Relaxed structures: amorphous Hf37Zr36Al27 oxide

A learned potential made each cell by melting and quenching, and DFT then relaxed it at 0 K.

A cell of the glass, with its volume free (Al10Hf13O67Zr13), relaxed in r2SCAN+rVV10:
103
Lattice="10.7494 0 0 0 10.7494 0 0 0 10.7494" pbc="T T T"
Al 10.686 10.534 0.142
O 9.041 0.582 0.2
Hf 0.075 7.555 0.249
Zr 3.392 5.646 0.357
Zr 8.58 2.5 0.493
O 3.829 8.968 0.482
O 7.159 8.119 0.587
O 6.189 10.47 0.62
Zr 2.332 2.194 1.199
O 4.563 2.402 1.173
O 8.923 4.443 1.154
Zr 7.644 6.099 1.199
Al 10.641 4.338 1.53
O 4.56 6.562 1.638
O 2.652 4.249 1.688
O 9.538 6.837 1.696
Zr 5.584 8.927 1.712
O 10.525 2.581 1.841
Zr 2.265 9.267 1.814
O 0.203 10.177 1.838
O 2.767 0.455 1.99
O 1.161 7.562 2.115
O 6.421 4.669 2.215
O 7.854 2.036 2.41
Zr 5.854 2.719 2.65
O 6.824 7.148 2.851
O 0.54 5.035 3.004
Al 9.439 2.192 3.196
O 3.871 8.983 3.174
O 5.004 0.944 3.409
O 2.277 2.344 3.413
O 6.677 9.691 3.386
Al 10.657 10.089 3.537
Hf 5.291 5.934 3.573
Hf 10.561 6.844 3.632
Hf 2.331 4.32 3.758
O 9.637 8.689 3.835
O 4.477 3.86 3.901
O 1.594 9.703 3.964
O 10.168 0.912 4.127
O 3.267 6.128 4.054
Zr 3.061 0.587 4.169
Hf 7.708 8.2 4.376
O 9.563 3.367 4.462
O 8.886 6.192 4.529
Hf 6.423 0.427 4.801
O 6.814 2.446 4.768
O 5.385 7.65 4.897
Hf 3.092 8.026 4.917
O 6.388 5.063 5.077
O 1.073 7.289 5.268
O 8.188 10.272 5.338
O 1.26 3.855 5.461
Zr 8.22 4.341 5.641
O 1.721 1.087 5.731
O 4.551 1.52 5.808
Zr 10.719 2.071 5.817
Hf 5.184 3.491 5.88
O 3.217 9.918 5.92
O 7.613 7.929 6.335
O 5.874 10.096 6.416
O 3.641 7.355 6.703
O 8.986 2.477 6.794
O 3.672 4.206 6.878
Al 1.591 10.339 6.861
O 10.561 10.727 6.913
Al 1.975 4.307 6.992
Al 0.745 7.348 7.043
Hf 5.5 8.034 6.955
Hf 8.776 9.694 7.132
O 6.697 3.66 7.19
O 9.067 5.156 7.328
O 9.866 7.937 7.404
Hf 4.423 0.319 7.491
O 1.102 5.696 7.663
O 6.229 6.295 7.69
O 1.63 8.712 7.762
O 1.081 3.049 7.99
O 2.479 0.458 8.182
Zr 8.234 6.799 8.248
Zr 7.572 2.284 8.334
O 7.988 0.319 8.446
O 4.566 9.286 8.433
O 5.349 1.706 8.597
O 7.454 8.668 8.615
Zr 10.516 4.587 8.951
Al 1.791 1.799 9.063
Al 5.597 5.727 9.208
O 9.179 3.104 9.36
Hf 2.994 8.425 9.411
O 4.3 6.849 9.559
O 9.806 6.371 9.65
O 3.097 2.448 9.997
O 4.74 4.427 10.005
O 7.193 5.827 9.961
Al 4.924 2.636 10.152
O 1.897 6.815 10.303
O 9.677 9.073 10.329
Hf 7.712 9.814 10.29
O 6.8 2.619 10.382
O 0.909 1.24 10.463
O 1.374 9.275 10.571
O 0.681 4.395 10.712

A cell of the glass, with its volume free (Al10Hf13O67Zr13), relaxed in r2SCAN+rVV10:
103
Lattice="10.7746 0 0 0 10.7746 0 0 0 10.7746" pbc="T T T"
O 1.599 1.112 0.134
O 4.457 4.824 0.102
Al 7.252 7.136 0.134
O 10.586 10.053 0.272
Al 1.604 10.159 0.373
O 4.912 9.484 0.482
O 10.327 4.935 0.8
Hf 6.207 3.938 0.932
Zr 4.842 0.581 1.046
O 1.971 3.951 0.965
Al 0.357 6.548 0.992
O 6.944 5.846 1.409
O 10.037 2.06 1.466
O 7.148 8.236 1.624
Zr 9.12 9.16 1.591
O 6.234 1.987 1.767
Zr 3.379 5.25 1.825
O 1.875 6.874 1.833
O 2.627 10.021 1.822
O 8.019 3.691 1.926
O 9.731 7.168 1.914
O 3.514 1.867 2.121
O 4.386 7.033 2.207
Hf 8.32 1.786 2.506
Zr 0.743 3.166 2.501
Hf 8.894 5.364 2.55
O 7.858 10.601 2.489
O 4.975 4.16 2.596
O 10.485 9.682 2.868
Hf 3.007 8.327 3.023
Hf 6.267 7.094 3.116
O 4.92 0.2 3.155
Al 2.777 0.594 3.232
O 1.177 1.4 3.35
O 2.374 4.341 3.416
O 10.319 4.427 3.559
Hf 4.938 2.372 3.66
O 7.589 5.762 4.013
O 9.509 1.798 4.083
Zr 6.51 10.172 4.083
O 7.599 8.392 4.178
O 4.89 8.69 4.177
O 2.389 9.941 4.287
O 6.869 1.639 4.357
Hf 0.037 10.765 4.465
O 2.488 7.222 4.649
O 5.113 6.278 4.674
O 3.464 1.448 4.775
O 4.816 3.708 5.236
Zr 2.41 5.087 5.293
O 10.57 8.72 5.321
O 9.05 10.733 5.567
O 0.62 5.956 5.763
Hf 8.369 1.907 5.875
O 7.936 3.964 5.929
Zr 6.254 5.156 5.889
Hf 8.644 8.731 5.944
Al 1.1 7.77 6.017
O 1.118 0.446 6.118
Zr 4.314 7.69 6.077
O 6.778 9.841 6.069
O 2.09 3.443 6.342
Hf 3.085 10.719 6.273
Zr 9.764 4.938 6.414
O 10.06 2.884 6.51
O 2.507 8.721 6.598
O 4.977 1.09 6.701
O 8.782 6.757 6.732
O 3.512 5.862 6.782
Zr 4.049 2.868 7.021
O 5.814 6.769 7.169
O 4.574 9.475 7.412
Al 6.049 10.7 7.425
Zr 0.828 1.951 7.492
O 5.634 4.174 7.582
O 7.439 1.328 7.665
O 2.771 1.332 7.831
O 0.555 7.708 7.768
O 8.785 9.065 7.947
O 10.417 0.677 8.433
O 10.148 5.199 8.353
O 3.389 3.908 8.71
Hf 9.541 7.276 8.724
Zr 4.664 5.566 8.774
O 3.332 7.122 9.039
O 6.353 9.986 9.024
Al 1.72 7.865 9.077
Al 7.656 2.058 9.295
O 0.857 2.871 9.348
Al 8.074 9.887 9.342
Hf 4.622 8.791 9.483
O 9.108 2.966 9.677
O 2.432 9.301 9.836
O 5.799 7.155 9.86
O 6.508 3.145 9.965
Al 9.578 4.606 9.956
O 8.402 5.987 9.963
O 4.29 1.504 10.217
Zr 2.709 2.753 10.247
O 0.426 7.227 10.163
O 8.285 0.622 10.251
Hf 10.391 1.341 10.285
O 8.483 8.446 10.313

A cell of the glass, with its volume free (Al10Hf13O67Zr13), relaxed in r2SCAN+rVV10:
103
Lattice="10.8638 0 0 0 10.8638 0 0 0 10.8638" pbc="T T T"
Zr 2.842 9.372 0.12
O 8.724 2.665 0.171
O 0.151 6.615 0.287
O 6.071 7.183 0.325
O 9.263 9.414 0.348
O 3.875 0.262 0.449
O 10.242 0.79 0.531
O 6.651 9.923 0.543
Al 7.498 8.418 0.636
O 6.706 1.386 0.937
O 1.909 3.275 1.149
Zr 1.656 5.438 1.052
Al 3.715 3.215 1.189
O 8.178 5.027 1.152
O 3.814 4.977 1.278
Zr 10.687 2.614 1.371
Hf 4.398 6.929 1.495
O 1.54 9.429 1.61
Zr 7.287 3.169 1.77
Zr 9.457 6.598 1.82
O 4.212 8.955 1.769
Hf 5.357 0.112 1.873
Zr 10.544 10.162 1.94
O 2.343 6.894 2.225
O 4.773 2.305 2.251
O 0.045 4.86 2.303
O 8.003 8.044 2.286
O 0.857 1.182 2.359
O 10.671 7.992 2.731
O 9.268 2.694 2.896
O 8.797 10.655 3.022
Al 1.57 8.314 3.12
O 6.342 4.352 3.169
O 5.327 6.836 3.197
O 6.138 9.932 3.442
O 6.99 1.819 3.524
Al 7.848 9.225 3.641
O 8.739 5.825 3.718
O 3.599 0.125 3.801
O 0.944 9.926 4.011
Hf 1.755 1.04 4.075
Al 8.673 1.309 4.057
Hf 5.41 2.819 4.26
Zr 10.352 4.745 4.337
O 3.347 2.695 4.434
Hf 6.736 5.979 4.423
Hf 4.805 8.566 4.43
O 2.694 7.932 4.518
O 7.015 8.066 4.708
O 10.468 0.906 4.766
O 0.812 3.073 4.951
O 9.206 9.214 5.207
O 0.36 6.161 5.364
Al 10.735 10.061 5.534
Al 4.032 0.312 5.556
O 9.16 3.821 5.675
O 5.919 4.378 5.669
O 5.165 6.932 5.675
O 5.375 1.412 5.806
O 8.287 1.288 5.87
O 2.894 5.245 5.861
O 4.36 9.574 6.029
Hf 2.502 3.332 6.137
O 2.453 0.924 6.208
Hf 1.841 7.15 6.213
O 7.725 6.22 6.374
Zr 10.289 2.111 6.506
Hf 8.041 8.275 6.544
O 1.1 9.036 6.508
Hf 4.651 5.596 6.946
O 6.863 9.691 7.088
O 10.764 0.246 7.189
Zr 7.934 4.379 7.202
Hf 6.859 0.777 7.273
O 1.03 3.177 7.546
O 6.77 2.878 7.745
O 3.375 6.948 7.726
O 3.735 3.696 7.826
Hf 1.637 10.363 8.002
O 9.299 2.871 8.067
O 9.173 8.169 8.147
O 0.898 7.021 8.375
O 5.953 5.278 8.554
O 5.223 1.201 8.694
O 8.014 0.579 8.92
O 3.393 9.971 9.034
O 2.109 1.218 9.095
Zr 5.353 3.233 9.099
O 8.591 5.009 9.096
Al 2.427 6.69 9.156
Zr 1.883 3.215 9.384
Al 3.808 0.79 9.62
Zr 10.351 7.953 9.649
Al 9.372 3.522 9.65
O 0.942 9.44 9.686
O 2.312 5.116 9.878
O 3.78 2.643 10.341
O 0.11 3.584 10.316
Hf 7.129 5.661 10.376
O 3.16 7.423 10.574
O 8.538 7.175 10.698
Zr 8.233 0.44 10.788
O 6.174 3.913 10.862

A cell of the glass, with its volume free (Al8Hf14O64Zr12), relaxed in r2SCAN+rVV10:
98
Lattice="10.5312 0 0 0 10.5312 0 0 0 10.5312" pbc="T T T"
O 8.502 8.519 -0.001
O 8.284 2.23 0.236
O 5.628 2.624 0.37
O 0.511 2.916 0.426
Hf 4.332 4.581 0.413
O 0.284 6.779 0.496
O 3.848 6.545 0.609
O 8.789 4.93 0.906
O 5.651 8.199 1.047
Hf 9.897 1.349 1.078
O 6.04 5.148 1.119
Hf 7.095 9.635 1.211
Zr 0.268 4.827 1.275
O 2.546 0.323 1.427
Zr 4.28 1.442 1.503
Zr 7.24 3.524 1.577
Zr 9.659 8.117 1.641
O 3.465 3.468 1.886
O 8.84 10.297 1.953
O 5.853 0.34 2.31
O 0.717 8.946 2.534
O 8.895 2.677 2.632
Hf 4.635 7.281 2.606
O 7.928 7.873 2.558
O 10.416 6.383 2.848
O 0.401 1.05 2.911
O 2.916 6.019 3.006
O 6.091 3.088 3.096
O 0.835 4.118 3.124
O 3.191 8.601 3.084
Al 2.594 4.285 3.198
Zr 2.027 10.463 3.44
O 3.699 1.275 3.464
Hf 1.543 7.434 3.612
O 5.807 8.585 3.802
O 5.561 5.959 3.851
O 7.909 5.129 4.071
Hf 9.417 1.508 4.153
Hf 5.647 0.1 4.397
Hf 7.248 7.142 4.384
Hf 9.895 5.104 4.509
O 7.662 0.617 4.686
O 3.049 3.964 4.835
Hf 6.102 4.128 4.781
O 9.228 7.276 4.931
O 1.379 8.9 5.075
O 1.631 1.223 5.23
O 1.217 6.139 5.212
O 9.628 3.145 5.282
O 5.443 2.091 5.365
O 3.836 10.427 5.427
Hf 3.465 2.107 5.505
O 9.864 0.386 5.93
O 3.971 7.536 6.002
O 6.273 9.596 6.156
O 4.812 4.796 6.332
Zr 3.01 5.741 6.359
O 6.654 6.857 6.388
O 7.253 4.048 6.46
O 9.726 5.359 6.555
Hf 10.299 7.328 6.634
Zr 2.794 9.15 6.585
Al 0.771 0.976 6.748
Zr 8.036 10.487 6.687
Al 5.539 8.115 7.068
Zr 9.065 3.486 7.326
O 8.875 8.769 7.335
O 3.018 2.55 7.396
O 1.73 7.48 7.367
O 0.299 2.376 7.676
Hf 6.179 5.226 7.825
O 1.711 10.465 7.833
O 8.176 1.557 7.907
O 2.017 5.054 7.987
O 4.325 9.319 7.978
O 4.809 6.754 8.341
O 5.599 1.474 8.378
Al 4.236 2.495 8.644
O 10.043 7.127 8.641
O 6.529 8.742 8.632
Al 8.255 7.98 8.878
Al 5.584 10.322 8.95
O 7.423 3.822 8.97
O 4.69 4.169 8.984
O 10.015 4.408 9.015
O 7.601 6.314 8.951
Zr 1.415 3.36 9.081
Zr 1.362 6.68 9.33
Al 7.127 1.96 9.424
Al 8.522 5.047 9.721
O 2.993 2.017 9.869
Zr 4.478 8.013 9.916
O 2.402 8.41 9.852
Hf 2.193 10.443 9.956
O 6.918 0.242 10.095
O 0.3 0.134 10.345
O 4.371 10.216 10.293
O 1.942 4.915 10.471

A cell of the glass, with its volume free (Al10Hf13O67Zr13), relaxed in r2SCAN+rVV10:
103
Lattice="10.8123 0 0 0 10.8123 0 0 0 10.8123" pbc="T T T"
O 7.16 0.601 0.005
O 8.554 8.088 0.222
O 9.205 2.172 0.649
Zr 6.818 9.291 0.624
Hf 3.492 0.401 0.788
Al 1.755 3.536 0.778
O 10.427 6.266 0.81
Hf 10.098 9.512 0.779
Al 9.803 3.891 0.948
O 2.586 5.181 0.888
O 7.014 3.479 1.025
Hf 1.647 6.992 1.149
O 2.173 1.858 1.329
Zr 4.743 6.583 1.272
O 5.307 10.616 1.613
O 8.411 10.142 1.685
Zr 7.714 1.406 1.918
O 0.367 10.791 1.871
O 0.415 3.42 2.045
O 3.302 7.644 2.166
O 6.004 8.166 2.341
O 0.345 8.331 2.333
Al 0.476 1.684 2.408
O 8.899 4.78 2.398
O 2.926 10.292 2.518
O 5.885 5.569 2.612
Al 7.097 4.216 2.669
Zr 9.985 6.568 2.778
O 9.497 1.638 3.126
O 6.499 2.607 3.146
O 1.131 5.981 3.056
Zr 4.624 9.524 3.326
Hf 1.249 9.802 3.579
O 7.332 0.341 3.693
O 8.423 7.497 3.65
O 1.1 1.047 4.05
Zr 6.613 6.813 4.136
O 7.374 4.742 4.402
Al 6.351 1.607 4.54
Al 1.486 5.157 4.562
O 5.024 0.267 4.743
Zr 9.12 0.421 4.68
O 2.769 8.988 4.737
O 10.364 9.536 4.737
O 2.595 3.697 4.802
O 5.286 8.241 4.76
O 0.112 4.011 4.954
O 10.356 6.545 5.13
Hf 9.108 4.946 5.321
O 5.214 2.648 5.584
O 2.643 6.037 5.627
O 7.763 1.856 5.676
Hf 1.178 2.362 5.651
O 5.309 6.018 5.813
O 8.015 9.728 5.768
Zr 4.17 4.348 5.983
O 7.903 6.576 6.016
Zr 3.708 7.71 6.043
Zr 9.315 8.185 6.084
Al 4.478 1.121 6.157
O 10.358 1.162 6.283
O 2.827 1.413 6.507
O 9.228 4.171 7.097
O 5.295 8.515 7.315
Hf 6.868 9.834 7.426
Hf 7.918 2.656 7.492
O 10.613 9.034 7.55
O 5.429 0.722 7.586
O 1.145 3.118 7.565
Hf 6.567 6.509 7.669
O 2.673 8.357 7.73
O 3.815 3.831 7.835
O 6.752 4.418 7.81
O 7.915 8.214 7.824
Hf 10.45 0.236 8.115
O 8.12 0.479 8.165
O 4.579 6.43 8.328
O 1.566 5.654 8.511
Zr 2.792 2.022 8.583
O 9.585 2.305 8.733
Zr 10.701 4.338 8.67
O 10.045 6.476 8.748
Zr 0.989 7.637 8.708
O 1.394 0.643 8.81
Hf 4.236 8.49 9.218
O 6.942 2.403 9.284
Al 5.909 0.89 9.436
O 5.968 9.852 9.439
Hf 3.348 5.19 9.46
O 7.269 6.302 9.53
Al 8.64 1.339 9.979
O 4.336 1.418 9.996
O 2.657 3.36 10.012
O 9.785 10.719 10.02
Hf 6.823 4.333 10.054
Al 8.984 6.531 10.209
O 2.912 7.132 10.221
O 3.211 9.786 10.327
O 8.849 4.685 10.355
O 0.336 3.864 10.503
O 0.674 8.356 10.521
O 5.04 5.062 10.662
O 5.463 7.826 10.721

A cell of the glass, with its volume free (Al10Hf13O67Zr13), relaxed in r2SCAN+rVV10:
103
Lattice="10.7269 0 0 0 10.7269 0 0 0 10.7269" pbc="T T T"
O 9.101 10.386 0.122
O 4.024 7.76 0.189
O 3.31 10.092 0.165
O 9.113 2.134 0.345
Al 6.391 4.259 0.265
O 4.59 1.968 0.374
Zr 2.532 1.563 0.508
O 6.924 7.735 0.612
Hf 5.083 9.484 0.996
Hf 0.861 4.652 1.098
O 5.286 5.53 1.1
Zr 9.025 8.644 1.293
O 0.884 2.677 1.35
Hf 1.707 9.05 1.496
O 7.083 0.809 1.57
Hf 10.395 1.025 1.561
O 6.841 3.656 1.934
Al 6.037 6.868 1.935
O 10.636 9.692 1.935
O 1.177 7.258 2.138
O 1.831 0.475 2.153
Hf 5.581 2.01 2.212
O 9.944 5.003 2.35
O 4.596 0.126 2.379
O 5.051 8.094 2.703
O 7.687 9.338 2.7
O 1.94 4.942 2.76
O 3.772 2.615 2.89
O 9.583 7.685 3.027
O 7.216 6.455 3.124
O 9.345 1.113 3.198
Al 7.768 0.367 3.256
Zr 8.101 4.672 3.32
O 2.709 9.144 3.346
Al 2.684 3.723 3.747
Zr 0.285 6.348 3.675
Zr 3 0.51 3.833
O 6.459 1.469 3.966
O 1.627 2.316 4.113
Al 4.072 8.39 4.189
Zr 8.205 8.196 4.441
O 9.232 3.574 4.632
O 6.92 4.171 4.964
O 9.078 6.24 4.985
O 4.548 9.892 4.993
O 7.694 10.331 4.966
O 3.526 4.577 5.076
O 0.905 4.788 5.21
O 1.237 7.423 5.233
Hf 0.226 2.834 5.341
O 4.104 1.663 5.423
O 1.792 0.038 5.516
O 3.94 7.303 5.643
Zr 5.898 0.449 5.721
O 9.712 9.073 5.771
Al 8.067 3.003 5.93
O 6.894 7.5 5.855
Hf 5.129 3.722 5.974
O 9.347 1.671 6.153
Zr 2.246 6.002 6.283
Zr 0.924 9.162 6.483
O 6.568 2.247 6.577
Zr 8.112 5.95 6.803
O 1.436 2.521 6.92
Hf 8.808 10.634 6.858
O 5.813 5.262 7.001
Zr 2.913 1.128 7.083
Hf 5.349 7.196 7.238
O 6.934 10.034 7.248
O 8.498 3.98 7.415
O 3.946 3.248 7.557
O 9.611 6.597 7.847
O 1.516 7.659 7.798
O 2.431 10.032 7.835
O 4.912 0.749 7.881
O 1.367 5.182 7.91
O 10.462 10.158 7.96
O 7.039 7.04 8.448
O 4.824 8.804 8.383
O 3.738 6.533 8.491
Al 5.85 10.15 8.571
O 8.461 0.934 8.799
Zr 1.431 3.43 8.818
O 10.55 2.267 8.858
O 2.807 1.747 9.139
Hf 4.91 2.461 9.159
Zr 2.892 8.595 9.191
Hf 0.288 6.695 9.26
Al 10.195 0.501 9.394
Hf 8.862 3.303 9.411
O 5.133 4.378 9.694
O 10.51 4.588 9.929
O 6.866 2.577 9.991
Al 7.747 6.775 10.008
O 6.257 10.403 10.225
O 7.813 5.025 10.291
O 1.155 8.446 10.261
Hf 3.773 5.745 10.381
O 0.841 0.543 10.523
O 9.382 7.308 10.46
Al 7.704 0.89 10.59
O 2.56 3.773 10.611
O 1.78 6.046 10.572
